Relaxed surfaces of Cs8AsMo3O16 (P1)

Miller indices refer to the conventional cell with roughly a = 8.5 Å, b = 6.6 Å, c = 11.5 Å, alpha = 89.3°, beta = 89.6°, gamma = 88.7°. A slab's termination, or an adsorbate's site, needn't be the most stable one. Unless it was free, the lattice is the bulk crystal's, which may come from another functional.

A (01-3) slab (3 As, 24 Cs, 9 Mo and 48 O atoms, net moment 3 μB), relaxed in r2SCAN+U with the first 30 atoms held:
84
Lattice="8.5312 0 0 0.6314 23.0206 0 0 0 25.9356" pbc="T T F"
O 7.372 18.185 9.872
O 2.926 10.086 10.205
O 2.335 21.7 10.241
O 6.839 0.868 10.287
O 6.309 12.395 10.341
Cs 0.163 5.728 11.232
Cs 4.773 17.273 11.278
O 4.772 20.941 11.612
Cs 1.526 1.668 11.72
Mo 6.25 1.687 11.741
O 6.808 3.368 11.74
O 2.469 7.672 11.724
Mo 2.199 9.421 11.683
Cs 6.063 9.449 11.672
O 0.471 9.788 11.704
As 6.869 13.148 11.716
Cs 3.177 13.152 11.727
O 8.589 13.313 11.731
O 6.704 14.859 11.654
O 2.438 19.223 11.727
Mo 3.01 20.903 11.675
O 4.487 1.619 11.775
Cs 7.721 20.837 11.783
Cs 0.477 16.881 12.148
Cs 4.497 5.372 12.152
O 2.947 10.196 13.086
O 6.234 12.51 13.12
O 2.458 21.766 13.12
O 6.914 0.863 13.169
O 1.877 4.378 13.537
O 7.057 6.979 7.011
O 7.273 18.201 7.054
O 3.2 4.331 7.222
O 1.858 15.861 7.209
O 0.498 3.328 7.91
Cs 6.226 4.124 7.96
O 4.472 14.729 7.963
Cs 0.17 0.146 8.103
Cs 4.569 11.615 8.096
Cs 7.388 15.405 8.214
Mo 2.208 3.428 8.364
Mo 2.764 14.927 8.386
Cs 2.02 18.653 8.407
O 2.763 1.75 8.538
As 6.901 7.744 8.549
O 6.21 9.262 8.487
Mo 6.786 19.113 8.461
O 7.565 20.719 8.488
Cs 3.068 7.158 8.58
O 2.078 13.294 8.575
O 5.023 19.297 8.569
O 8.584 7.797 8.826
Cs 8.725 11.062 8.917
Cs 5.095 22.479 8.96
O 6.081 6.733 9.614
O 2.362 4.266 9.926
O 2.621 15.796 9.935
O 6.705 6.811 13.479
O 6.78 18.302 13.489
O 2.994 15.835 13.603
Cs 4.242 0.065 14.445
Cs 0.406 11.638 14.392
O 4.29 3.321 14.776
O 6.732 20.813 14.778
O 1.796 1.832 14.901
Mo 2.527 3.462 14.924
Cs 7.275 3.941 14.946
O 7.265 9.273 14.91
O 2.925 13.248 14.897
O 0.576 14.934 14.923
Mo 6.53 7.659 15.037
Mo 2.345 14.93 14.999
Cs 6.17 15.508 14.972
As 6.902 19.106 14.95
Cs 1.889 7.147 15.35
Cs 4.762 11.007 15.293
Cs 0.626 22.531 15.32
O 4.81 7.886 15.402
Cs 3.052 18.545 15.389
O 8.562 19.396 15.366
O 5.933 18.429 16.107
O 7.376 6.68 16.224
O 2.056 4.346 16.355
O 2.952 15.744 16.425

A (01-3) slab (3 As, 24 Cs, 9 Mo and 48 O atoms, net moment 3 μB), relaxed in r2SCAN+U with the first 24 atoms held:
84
Lattice="8.5312 0 0 0.6314 23.0206 0 0 0 25.9356" pbc="T T F"
O 7.057 6.979 7.011
O 7.273 18.201 7.054
O 3.2 4.331 7.222
O 1.858 15.861 7.209
O 0.498 3.328 7.91
Cs 6.226 4.124 7.96
O 4.472 14.729 7.964
Cs 0.17 0.146 8.103
Cs 4.569 11.615 8.096
Cs 7.388 15.405 8.214
Mo 2.208 3.428 8.364
Mo 2.764 14.927 8.386
Cs 2.02 18.653 8.407
O 2.763 1.75 8.538
As 6.901 7.744 8.55
O 6.21 9.262 8.487
Mo 6.786 19.113 8.462
O 7.565 20.719 8.488
Cs 3.068 7.158 8.58
O 2.078 13.294 8.576
O 5.023 19.297 8.569
O 8.584 7.797 8.826
Cs 8.725 11.062 8.918
Cs 5.095 22.479 8.96
O 6.084 6.732 9.616
O 2.32 4.267 9.932
O 2.661 15.799 9.939
O 7.365 18.186 9.876
O 2.848 10.078 10.181
O 2.42 21.754 10.246
O 6.961 0.817 10.32
O 6.237 12.338 10.345
Cs 8.604 5.851 11.39
Cs 4.862 17.431 11.434
O 8.561 13.246 11.627
O 6.68 14.849 11.551
O 2.37 19.211 11.607
O 4.543 1.541 11.693
Cs 1.559 1.728 11.702
Mo 6.299 1.675 11.725
O 6.813 3.371 11.699
O 2.508 7.662 11.717
Mo 2.178 9.4 11.679
Cs 5.987 9.391 11.671
O 0.445 9.734 11.712
As 6.84 13.144 11.673
Cs 3.183 13.204 11.724
Cs 7.78 20.755 11.736
Mo 2.972 20.873 11.685
O 4.734 20.891 11.738
Cs 4.343 5.175 12.003
Cs 0.607 16.674 12.039
O 2.928 10.218 13.067
O 6.245 12.555 13.118
O 2.35 21.693 13.136
O 6.908 0.916 13.211
O 6.413 6.742 13.505
O 7.086 18.245 13.516
O 1.881 4.404 13.698
O 3.055 15.848 13.732
Cs 0.399 11.601 14.348
Cs 4.851 23.005 14.368
O 4.314 3.191 14.722
O 6.746 20.766 14.734
O 7.215 9.219 14.777
O 0.563 14.836 14.808
Cs 7.242 3.893 14.89
Cs 6.19 15.466 14.876
O 1.784 1.801 14.952
Mo 2.575 3.4 15.002
O 2.944 13.227 14.958
Mo 2.317 14.89 15.048
As 6.941 19.07 14.963
Mo 6.479 7.624 15.052
Cs 4.774 10.995 15.28
Cs 9.116 22.529 15.345
Cs 1.96 7.05 15.615
O 4.842 7.91 15.659
Cs 2.926 18.493 15.716
O 8.49 19.423 15.657
O 5.821 18.373 15.965
O 7.472 6.658 16.14
O 2.252 4.235 16.501
O 2.748 15.679 16.549

A (01-3) slab with H added as an adsorbate (3 As, 24 Cs, 1 H, 9 Mo and 48 O atoms, net moment 2 μB), relaxed in r2SCAN+U with the first 24 atoms held:
85
Lattice="8.5312 0 0 0.6314 23.0206 0 0 0 25.9356" pbc="T T F"
O 7.057 6.979 7.011
O 7.273 18.201 7.054
O 3.2 4.331 7.222
O 1.858 15.861 7.209
O 0.498 3.328 7.91
Cs 6.226 4.124 7.96
O 4.472 14.729 7.964
Cs 0.17 0.146 8.103
Cs 4.569 11.615 8.096
Cs 7.388 15.405 8.214
Mo 2.208 3.428 8.364
Mo 2.764 14.927 8.386
Cs 2.02 18.653 8.407
O 2.763 1.75 8.538
As 6.901 7.744 8.55
O 6.21 9.262 8.487
Mo 6.786 19.113 8.462
O 7.565 20.719 8.488
Cs 3.068 7.158 8.58
O 2.078 13.294 8.576
O 5.023 19.297 8.569
O 8.584 7.797 8.826
Cs 8.725 11.062 8.918
Cs 5.095 22.479 8.96
O 6.084 6.732 9.616
O 2.32 4.269 9.932
O 2.669 15.8 9.94
O 7.368 18.183 9.873
O 2.84 10.091 10.173
O 6.944 0.864 10.287
O 6.213 12.326 10.35
O 2.373 21.727 10.27
Cs 8.609 5.866 11.409
Cs 4.905 17.402 11.404
O 6.691 14.84 11.523
O 8.562 13.201 11.598
O 2.436 19.162 11.621
O 4.548 1.553 11.716
Cs 1.565 1.723 11.72
Mo 6.304 1.696 11.719
O 6.806 3.395 11.714
O 2.529 7.694 11.741
Mo 2.181 9.428 11.682
Cs 5.986 9.392 11.678
O 0.444 9.74 11.712
As 6.839 13.14 11.663
Cs 3.181 13.235 11.744
Mo 2.984 20.845 11.685
Cs 7.761 20.792 11.745
O 4.744 20.908 11.685
Cs 4.331 5.179 12.032
Cs 0.607 16.67 12.001
O 2.922 10.282 13.054
O 6.251 12.569 13.119
O 6.946 0.914 13.18
O 2.384 21.61 13.175
O 6.411 6.77 13.515
O 7.23 18.294 13.542
O 1.876 4.374 13.712
O 3.097 15.864 13.717
Cs 0.418 11.632 14.366
Cs 4.9 22.974 14.381
O 0.565 14.803 14.654
O 6.794 20.776 14.733
O 4.305 3.184 14.766
O 7.201 9.256 14.78
Cs 6.229 15.49 14.843
O 1.785 1.757 14.94
Cs 7.234 3.908 14.913
Mo 2.558 3.363 15.019
As 6.985 19.134 14.971
Mo 6.481 7.654 15.061
Mo 2.283 14.986 15.051
O 2.995 13.362 15.184
Cs 3.101 18.624 15.211
Cs 4.755 11.023 15.288
Cs 9.104 22.462 15.353
Cs 1.976 7.005 15.68
O 4.843 7.927 15.675
O 8.575 19.092 15.871
O 5.892 18.36 15.958
O 7.484 6.695 16.145
O 2.197 4.179 16.521
O 2.496 15.955 16.489
H 8.494 18.391 16.53

A (01-3) slab with H added as an adsorbate (3 As, 24 Cs, 1 H, 9 Mo and 48 O atoms, net moment 2 μB), relaxed in r2SCAN+U with the first 24 atoms held:
85
Lattice="8.5312 0 0 0.6314 23.0206 0 0 0 25.9356" pbc="T T F"
O 2.952 15.744 7.011
O 2.056 4.346 7.08
O 7.376 6.68 7.212
O 5.933 18.429 7.328
O 4.81 7.886 8.033
Cs 3.052 18.545 8.046
Cs 1.889 7.147 8.086
Cs 4.762 11.007 8.142
O 8.562 19.396 8.07
Cs 0.626 22.531 8.115
Mo 6.53 7.659 8.399
Mo 2.345 14.93 8.437
O 1.796 1.832 8.534
Mo 2.527 3.462 8.511
Cs 7.275 3.941 8.489
O 7.265 9.273 8.525
O 2.925 13.248 8.539
O 0.576 14.934 8.512
Cs 6.17 15.508 8.464
As 6.902 19.106 8.485
O 4.29 3.321 8.659
O 6.732 20.813 8.658
Cs 4.242 0.065 8.991
Cs 0.406 11.638 9.043
O 2.992 15.836 9.835
O 1.896 4.384 9.903
O 6.833 18.281 9.94
O 6.665 6.797 9.952
O 6.893 0.94 10.15
O 6.24 12.603 10.271
O 2.389 21.744 10.275
O 2.892 10.246 10.384
Cs 4.41 5.231 11.447
Cs 0.564 16.729 11.421
O 4.585 1.597 11.744
Mo 6.344 1.708 11.653
O 6.874 3.396 11.653
O 2.54 7.662 11.698
Cs 5.978 9.402 11.742
Cs 3.177 13.231 11.729
As 6.814 13.186 11.727
O 2.409 19.233 11.741
Cs 7.776 20.772 11.67
Mo 2.999 20.905 11.717
O 4.759 20.952 11.681
Cs 1.578 1.785 11.777
Mo 2.177 9.392 11.765
O 0.433 9.66 11.755
O 8.535 13.264 11.792
O 6.685 14.896 11.848
Cs 4.892 17.457 12.036
Cs 8.571 5.904 12.115
O 7.04 0.833 13.033
O 6.167 12.4 13.048
O 2.421 21.748 13.169
O 2.82 10.056 13.283
O 2.099 4.341 13.637
O 2.887 15.849 13.55
O 6.111 6.836 13.665
O 7.386 18.193 13.67
Cs 5.122 22.601 14.34
Cs 8.682 11.18 14.413
O 6.368 9.37 14.779
O 2.101 13.353 14.778
O 4.987 19.414 14.765
O 2.65 1.818 14.932
Cs 3.049 7.115 14.918
As 6.528 7.729 15.025
Cs 2.043 18.689 14.95
Mo 6.73 19.181 15.01
O 7.549 20.766 14.983
Mo 2.799 14.96 15.092
Mo 2.02 3.46 15.183
Cs 0.171 0.109 15.348
O 8.328 7.453 15.253
Cs 4.528 11.586 15.343
Cs 7.29 15.497 15.425
O 0.338 3.293 15.717
O 4.421 14.695 15.743
Cs 6.044 4.219 15.76
H 8.376 7.109 16.154
O 1.76 15.902 16.155
O 3.018 4.367 16.315
O 5.838 7.109 16.402
O 7.071 18.304 16.479

A (01-3) slab with H added as an adsorbate (3 As, 24 Cs, 1 H, 9 Mo and 48 O atoms, net moment 2 μB), relaxed in r2SCAN+U with the first 24 atoms held:
85
Lattice="8.5312 0 0 0.6314 23.0206 0 0 0 25.9356" pbc="T T F"
O 7.057 6.979 7.011
O 7.273 18.201 7.054
O 3.2 4.331 7.222
O 1.858 15.861 7.209
O 0.498 3.328 7.91
Cs 6.226 4.124 7.96
O 4.472 14.729 7.964
Cs 0.17 0.146 8.103
Cs 4.569 11.615 8.096
Cs 7.388 15.405 8.214
Mo 2.208 3.428 8.364
Mo 2.764 14.927 8.386
Cs 2.02 18.653 8.407
O 2.763 1.75 8.538
As 6.901 7.744 8.55
O 6.21 9.262 8.487
Mo 6.786 19.113 8.462
O 7.565 20.719 8.488
Cs 3.068 7.158 8.58
O 2.078 13.294 8.576
O 5.023 19.297 8.569
O 8.584 7.797 8.826
Cs 8.725 11.062 8.918
Cs 5.095 22.479 8.96
O 6.08 6.727 9.61
O 2.317 4.263 9.933
O 2.655 15.812 9.932
O 7.379 18.196 9.873
O 2.849 10.072 10.19
O 6.265 12.364 10.305
O 2.534 21.755 10.339
O 6.948 0.744 10.368
Cs 8.574 5.879 11.392
Cs 4.852 17.372 11.419
O 6.613 14.861 11.541
As 6.862 13.173 11.645
O 8.58 13.196 11.623
Cs 7.943 20.734 11.624
O 4.509 1.522 11.708
Mo 6.266 1.653 11.736
Cs 1.528 1.769 11.718
O 6.777 3.345 11.655
O 2.524 7.647 11.719
Mo 2.175 9.382 11.681
Cs 5.981 9.44 11.666
O 0.436 9.675 11.702
Cs 3.208 13.198 11.728
O 2.392 19.261 11.755
Mo 3.057 20.894 11.801
O 4.829 20.831 11.897
Cs 4.32 5.188 12.015
Cs 0.582 16.611 12.033
O 2.899 10.202 13.08
O 6.245 12.548 13.075
O 2.434 21.765 13.217
O 6.857 0.956 13.259
O 7.056 18.234 13.402
O 6.389 6.748 13.5
H 5.697 20.555 13.533
O 1.766 4.484 13.655
O 3.042 15.847 13.694
Cs 0.385 11.631 14.325
O 6.249 20.695 14.331
Cs 4.136 0.264 14.545
O 4.168 3.304 14.774
O 7.216 9.222 14.77
O 0.558 14.866 14.804
As 6.964 19.098 14.841
Cs 7.155 3.939 14.926
Cs 6.177 15.491 14.882
O 1.636 1.925 14.994
Mo 2.421 3.529 15.012
Mo 6.433 7.648 15.039
O 2.932 13.245 14.959
Mo 2.314 14.913 15.032
Cs 4.781 11.044 15.263
Cs 8.99 22.477 15.312
O 8.444 19.578 15.439
Cs 1.868 7.224 15.506
O 4.787 7.971 15.606
Cs 2.847 18.552 15.611
O 5.857 18.407 15.872
O 7.381 6.676 16.156
O 2.062 4.408 16.474
O 2.766 15.723 16.515

A (01-3) slab with H added as an adsorbate (3 As, 24 Cs, 1 H, 9 Mo and 48 O atoms, net moment 2 μB), relaxed in r2SCAN+U with the first 24 atoms held:
85
Lattice="8.5312 0 0 0.6314 23.0206 0 0 0 25.9356" pbc="T T F"
O 2.952 15.744 7.011
O 2.056 4.346 7.08
O 7.376 6.68 7.212
O 5.933 18.429 7.328
O 4.81 7.886 8.033
Cs 3.052 18.545 8.046
Cs 1.889 7.147 8.086
Cs 4.762 11.007 8.142
O 8.562 19.396 8.07
Cs 0.626 22.531 8.115
Mo 6.53 7.659 8.399
Mo 2.345 14.93 8.437
O 1.796 1.832 8.534
Mo 2.527 3.462 8.511
Cs 7.275 3.941 8.489
O 7.265 9.273 8.525
O 2.925 13.248 8.539
O 0.576 14.934 8.512
Cs 6.17 15.508 8.464
As 6.902 19.106 8.485
O 4.29 3.321 8.659
O 6.732 20.813 8.658
Cs 4.242 0.065 8.991
Cs 0.406 11.638 9.043
O 2.993 15.836 9.835
O 1.891 4.382 9.901
O 6.832 18.278 9.939
O 6.661 6.803 9.957
O 6.938 0.997 10.175
O 2.411 21.704 10.244
O 2.925 10.261 10.344
O 6.231 12.557 10.303
Cs 4.379 5.276 11.428
Cs 0.545 16.685 11.424
O 2.485 7.684 11.618
O 4.569 1.508 11.729
Mo 6.322 1.698 11.686
Mo 2.163 9.422 11.709
O 0.433 9.768 11.665
Cs 3.177 13.219 11.724
As 6.819 13.153 11.748
O 2.386 19.207 11.736
Cs 7.777 20.733 11.686
Mo 2.997 20.871 11.701
O 4.757 20.89 11.682
Cs 1.576 1.75 11.763
O 6.773 3.407 11.768
Cs 5.978 9.398 11.774
O 8.54 13.284 11.774
O 6.639 14.856 11.88
Cs 4.876 17.43 12.04
Cs 8.597 5.896 12.104
O 7.016 0.827 13.07
O 6.227 12.339 13.08
O 2.418 21.736 13.14
O 2.825 10.056 13.23
O 2.86 15.799 13.548
O 2.149 4.304 13.564
O 7.389 18.152 13.657
O 6.062 6.708 13.807
Cs 5.129 22.527 14.349
Cs 8.673 11.004 14.482
O 8.538 7.751 14.729
O 2.055 13.299 14.767
O 5.006 19.37 14.784
O 2.739 1.8 14.877
Cs 3.005 7.175 14.876
As 6.876 7.701 14.892
O 6.176 9.216 14.993
Cs 2.045 18.632 14.966
Mo 6.751 19.129 15.013
O 7.578 20.711 14.988
Mo 2.106 3.444 15.124
Mo 2.761 14.901 15.086
Cs 0.222 0.093 15.347
Cs 6.124 4.003 15.251
Cs 4.5 11.545 15.326
Cs 7.262 15.417 15.379
O 0.432 3.258 15.677
O 4.383 14.628 15.736
O 3.128 4.361 16.225
O 1.728 15.845 16.152
O 6.519 6.834 16.438
O 7.101 18.239 16.471
H 7.196 7.056 17.087

A (01-3) slab with H added as an adsorbate (3 As, 24 Cs, 1 H, 9 Mo and 48 O atoms, net moment 2 μB), relaxed in r2SCAN+U with the first 24 atoms held:
85
Lattice="8.5312 0 0 0.6314 23.0206 0 0 0 25.9356" pbc="T T F"
O 7.057 6.979 7.011
O 7.273 18.201 7.054
O 3.2 4.331 7.222
O 1.858 15.861 7.209
O 0.498 3.328 7.91
Cs 6.226 4.124 7.96
O 4.472 14.729 7.964
Cs 0.17 0.146 8.103
Cs 4.569 11.615 8.096
Cs 7.388 15.405 8.214
Mo 2.208 3.428 8.364
Mo 2.764 14.927 8.386
Cs 2.02 18.653 8.407
O 2.763 1.75 8.538
As 6.901 7.744 8.55
O 6.21 9.262 8.487
Mo 6.786 19.113 8.462
O 7.565 20.719 8.488
Cs 3.068 7.158 8.58
O 2.078 13.294 8.576
O 5.023 19.297 8.569
O 8.584 7.797 8.826
Cs 8.725 11.062 8.918
Cs 5.095 22.479 8.96
O 6.082 6.732 9.615
O 2.32 4.269 9.931
O 2.669 15.802 9.938
O 7.367 18.182 9.872
O 2.85 10.072 10.183
O 6.937 0.863 10.281
O 6.229 12.331 10.349
O 2.368 21.726 10.281
Cs 8.605 5.857 11.396
Cs 4.898 17.412 11.41
O 6.681 14.851 11.529
O 8.561 13.238 11.61
O 2.426 19.165 11.641
O 4.544 1.565 11.707
Cs 1.562 1.723 11.713
Mo 6.3 1.704 11.708
O 6.806 3.402 11.69
Mo 2.176 9.426 11.692
Cs 5.987 9.401 11.674
O 0.444 9.768 11.715
Cs 3.192 13.227 11.739
As 6.837 13.15 11.667
Mo 2.975 20.848 11.7
Cs 7.759 20.796 11.738
O 4.734 20.91 11.707
O 2.497 7.687 11.766
Cs 4.339 5.187 12.011
Cs 0.601 16.665 12.002
O 2.924 10.268 13.067
O 6.252 12.573 13.121
O 6.944 0.934 13.174
O 2.37 21.619 13.186
O 6.413 6.772 13.506
O 7.235 18.308 13.538
O 1.88 4.381 13.68
O 3.078 15.85 13.679
Cs 0.415 11.645 14.367
Cs 4.898 22.979 14.374
O 4.313 3.207 14.748
O 0.571 14.834 14.728
O 6.807 20.801 14.704
O 7.215 9.257 14.764
Cs 6.224 15.526 14.847
O 1.794 1.778 14.937
Cs 7.241 3.918 14.904
Mo 2.566 3.386 14.997
Mo 6.491 7.658 15.05
Mo 2.312 14.964 15.034
As 6.957 19.156 14.956
O 2.987 13.319 15.087
Cs 3.011 18.609 15.23
Cs 4.773 11.027 15.287
Cs 9.099 22.509 15.35
Cs 1.984 7.043 15.582
O 4.857 7.938 15.67
O 5.823 18.413 15.919
O 8.51 19.053 15.916
O 7.497 6.698 16.13
O 2.202 4.22 16.488
O 2.647 15.884 16.481
H 8.285 18.535 16.699

A (01-3) slab with H added as an adsorbate (3 As, 24 Cs, 1 H, 9 Mo and 48 O atoms, net moment 2 μB), relaxed in r2SCAN+U with the first 24 atoms held:
85
Lattice="8.5312 0 0 0.6314 23.0206 0 0 0 25.9356" pbc="T T F"
O 2.952 15.744 7.011
O 2.056 4.346 7.08
O 7.376 6.68 7.212
O 5.933 18.429 7.328
O 4.81 7.886 8.033
Cs 3.052 18.545 8.046
Cs 1.889 7.147 8.086
Cs 4.762 11.007 8.142
O 8.562 19.396 8.07
Cs 0.626 22.531 8.115
Mo 6.53 7.659 8.399
Mo 2.345 14.93 8.437
O 1.796 1.832 8.534
Mo 2.527 3.462 8.511
Cs 7.275 3.941 8.489
O 7.265 9.273 8.525
O 2.925 13.248 8.539
O 0.576 14.934 8.512
Cs 6.17 15.508 8.464
As 6.902 19.106 8.485
O 4.29 3.321 8.659
O 6.732 20.813 8.658
Cs 4.242 0.065 8.991
Cs 0.406 11.638 9.043
O 2.993 15.835 9.835
O 1.891 4.383 9.901
O 6.832 18.278 9.939
O 6.661 6.801 9.956
O 6.943 0.991 10.182
O 2.415 21.697 10.239
O 2.911 10.26 10.339
O 6.233 12.549 10.307
Cs 4.384 5.262 11.433
Cs 0.548 16.69 11.422
O 2.511 7.683 11.627
O 4.573 1.523 11.728
Mo 6.327 1.702 11.69
Mo 2.165 9.417 11.71
O 0.43 9.735 11.67
Cs 3.175 13.217 11.726
O 2.385 19.207 11.743
Cs 7.779 20.735 11.681
Mo 2.998 20.87 11.7
O 4.758 20.886 11.684
Cs 1.577 1.754 11.764
O 6.79 3.408 11.767
Cs 5.974 9.393 11.773
As 6.817 13.149 11.752
O 8.536 13.278 11.788
O 6.646 14.854 11.874
Cs 4.875 17.429 12.039
Cs 8.603 5.91 12.099
O 7.013 0.832 13.078
O 6.214 12.341 13.082
O 2.42 21.742 13.135
O 2.824 10.069 13.224
O 2.857 15.8 13.549
O 2.138 4.302 13.566
O 7.388 18.155 13.645
O 6.072 6.696 13.815
Cs 5.134 22.525 14.346
Cs 8.668 11.012 14.465
O 8.53 7.765 14.745
O 2.052 13.303 14.773
O 5.013 19.361 14.802
O 2.753 1.797 14.866
Cs 3.016 7.179 14.873
As 6.868 7.706 14.895
O 6.154 9.216 14.981
Cs 2.05 18.632 14.974
Mo 6.761 19.128 15.009
O 7.582 20.713 14.979
Mo 2.119 3.438 15.124
Mo 2.764 14.903 15.087
Cs 0.23 0.09 15.348
Cs 6.16 4.008 15.273
Cs 4.495 11.551 15.331
Cs 7.272 15.414 15.363
O 0.454 3.246 15.699
O 4.389 14.627 15.73
O 3.151 4.358 16.214
O 1.738 15.85 16.157
O 6.506 6.854 16.451
O 7.135 18.236 16.46
H 7.145 7.143 17.111

A (01-3) slab with H added as an adsorbate (3 As, 24 Cs, 1 H, 9 Mo and 48 O atoms, net moment 2 μB), relaxed in r2SCAN+U with the first 24 atoms held:
85
Lattice="8.5312 0 0 0.6314 23.0206 0 0 0 25.9356" pbc="T T F"
O 7.057 6.979 7.011
O 7.273 18.201 7.054
O 3.2 4.331 7.222
O 1.858 15.861 7.209
O 0.498 3.328 7.91
Cs 6.226 4.124 7.96
O 4.472 14.729 7.964
Cs 0.17 0.146 8.103
Cs 4.569 11.615 8.096
Cs 7.388 15.405 8.214
Mo 2.208 3.428 8.364
Mo 2.764 14.927 8.386
Cs 2.02 18.653 8.407
O 2.763 1.75 8.538
As 6.901 7.744 8.55
O 6.21 9.262 8.487
Mo 6.786 19.113 8.462
O 7.565 20.719 8.488
Cs 3.068 7.158 8.58
O 2.078 13.294 8.576
O 5.023 19.297 8.569
O 8.584 7.797 8.826
Cs 8.725 11.062 8.918
Cs 5.095 22.479 8.96
O 6.083 6.732 9.616
O 2.32 4.267 9.932
O 2.669 15.804 9.937
O 7.365 18.182 9.873
O 2.849 10.077 10.177
O 6.948 0.853 10.288
O 6.234 12.343 10.343
O 2.373 21.733 10.284
Cs 8.605 5.857 11.393
Cs 4.891 17.418 11.414
O 6.669 14.857 11.542
O 8.56 13.257 11.61
O 2.415 19.166 11.629
O 4.546 1.545 11.701
Cs 1.565 1.724 11.71
Mo 6.301 1.701 11.707
O 6.793 3.403 11.675
O 2.507 7.682 11.744
Mo 2.18 9.42 11.684
Cs 5.991 9.401 11.673
O 0.447 9.756 11.714
Cs 3.193 13.221 11.736
As 6.839 13.155 11.668
Mo 2.975 20.845 11.698
Cs 7.764 20.791 11.741
O 4.734 20.894 11.703
Cs 4.335 5.191 12.013
Cs 0.602 16.661 12.003
O 2.931 10.256 13.061
O 6.255 12.565 13.117
O 6.947 0.95 13.182
O 2.374 21.612 13.188
O 6.417 6.768 13.504
O 7.283 18.315 13.577
O 1.874 4.394 13.688
O 3.076 15.836 13.674
Cs 0.414 11.636 14.357
Cs 4.893 22.984 14.372
O 4.308 3.208 14.735
O 0.571 14.838 14.742
O 6.811 20.825 14.689
O 7.218 9.248 14.772
O 1.786 1.786 14.934
Cs 7.237 3.913 14.888
Cs 6.227 15.553 14.85
Mo 2.563 3.391 14.997
Mo 6.488 7.651 15.05
Mo 2.316 14.947 15.031
As 6.941 19.184 14.966
O 2.975 13.294 15.064
Cs 4.776 11.022 15.286
Cs 2.941 18.597 15.262
Cs 9.101 22.521 15.35
Cs 1.974 7.044 15.612
O 4.851 7.933 15.662
O 5.76 18.464 15.892
O 8.452 19.08 15.994
O 7.486 6.687 16.134
O 2.214 4.219 16.495
O 2.677 15.85 16.482
H 8.171 18.628 16.798

A (01-3) slab (3 As, 24 Cs, 9 Mo and 48 O atoms, net moment 3 μB), relaxed in r2SCAN+U with the first 24 atoms held:
84
Lattice="8.5312 0 0 0.6314 23.0206 0 0 0 25.9356" pbc="T T F"
O 2.952 15.744 7.011
O 2.056 4.346 7.08
O 7.376 6.68 7.212
O 5.933 18.429 7.328
O 4.81 7.886 8.033
Cs 3.052 18.545 8.046
Cs 1.889 7.147 8.086
Cs 4.762 11.007 8.142
O 8.562 19.396 8.07
Cs 0.626 22.531 8.115
Mo 6.53 7.659 8.399
Mo 2.345 14.93 8.437
O 1.796 1.832 8.534
Mo 2.527 3.462 8.511
Cs 7.275 3.941 8.489
O 7.265 9.273 8.525
O 2.925 13.248 8.539
O 0.576 14.934 8.512
Cs 6.17 15.508 8.464
As 6.902 19.106 8.485
O 4.29 3.321 8.659
O 6.732 20.813 8.658
Cs 4.242 0.065 8.991
Cs 0.406 11.638 9.043
O 2.995 15.833 9.835
O 1.89 4.383 9.901
O 6.834 18.279 9.939
O 6.66 6.804 9.959
O 6.943 0.995 10.175
O 2.409 21.717 10.245
O 2.905 10.245 10.345
O 6.236 12.531 10.308
Cs 4.362 5.236 11.44
Cs 0.557 16.698 11.42
O 2.513 7.67 11.646
O 4.581 1.529 11.728
Mo 6.335 1.706 11.686
Mo 2.169 9.404 11.725
Cs 5.966 9.47 11.715
O 0.432 9.716 11.695
Cs 3.173 13.223 11.729
As 6.819 13.165 11.741
O 2.406 19.199 11.698
Cs 7.784 20.735 11.679
Mo 3.005 20.867 11.686
O 4.766 20.901 11.661
Cs 1.576 1.735 11.76
O 6.799 3.412 11.758
O 8.538 13.285 11.775
O 6.652 14.872 11.82
Cs 4.89 17.43 12.036
Cs 8.61 5.902 12.106
O 7.027 0.83 13.067
O 6.209 12.389 13.086
O 2.425 21.703 13.14
O 2.831 10.07 13.231
O 2.863 15.828 13.54
O 2.104 4.281 13.582
O 7.404 18.132 13.663
O 6.024 6.73 13.792
Cs 5.149 22.511 14.332
Cs 8.695 11.06 14.458
O 2.741 1.747 14.815
O 8.485 7.692 14.816
O 6.224 9.332 14.824
O 2.058 13.34 14.776
O 5.017 19.372 14.755
As 6.828 7.78 14.909
Cs 2.055 18.664 14.945
Cs 2.965 7.133 14.983
Mo 6.757 19.119 15.007
O 7.595 20.695 14.982
Mo 2.123 3.385 15.123
Mo 2.775 14.94 15.083
Cs 4.492 11.584 15.34
Cs 0.232 0.06 15.353
Cs 6.196 3.98 15.414
Cs 7.29 15.422 15.411
O 0.474 3.181 15.737
O 4.4 14.662 15.722
O 3.184 4.273 16.209
O 6.079 6.856 16.167
O 1.754 15.893 16.152
O 7.083 18.235 16.473
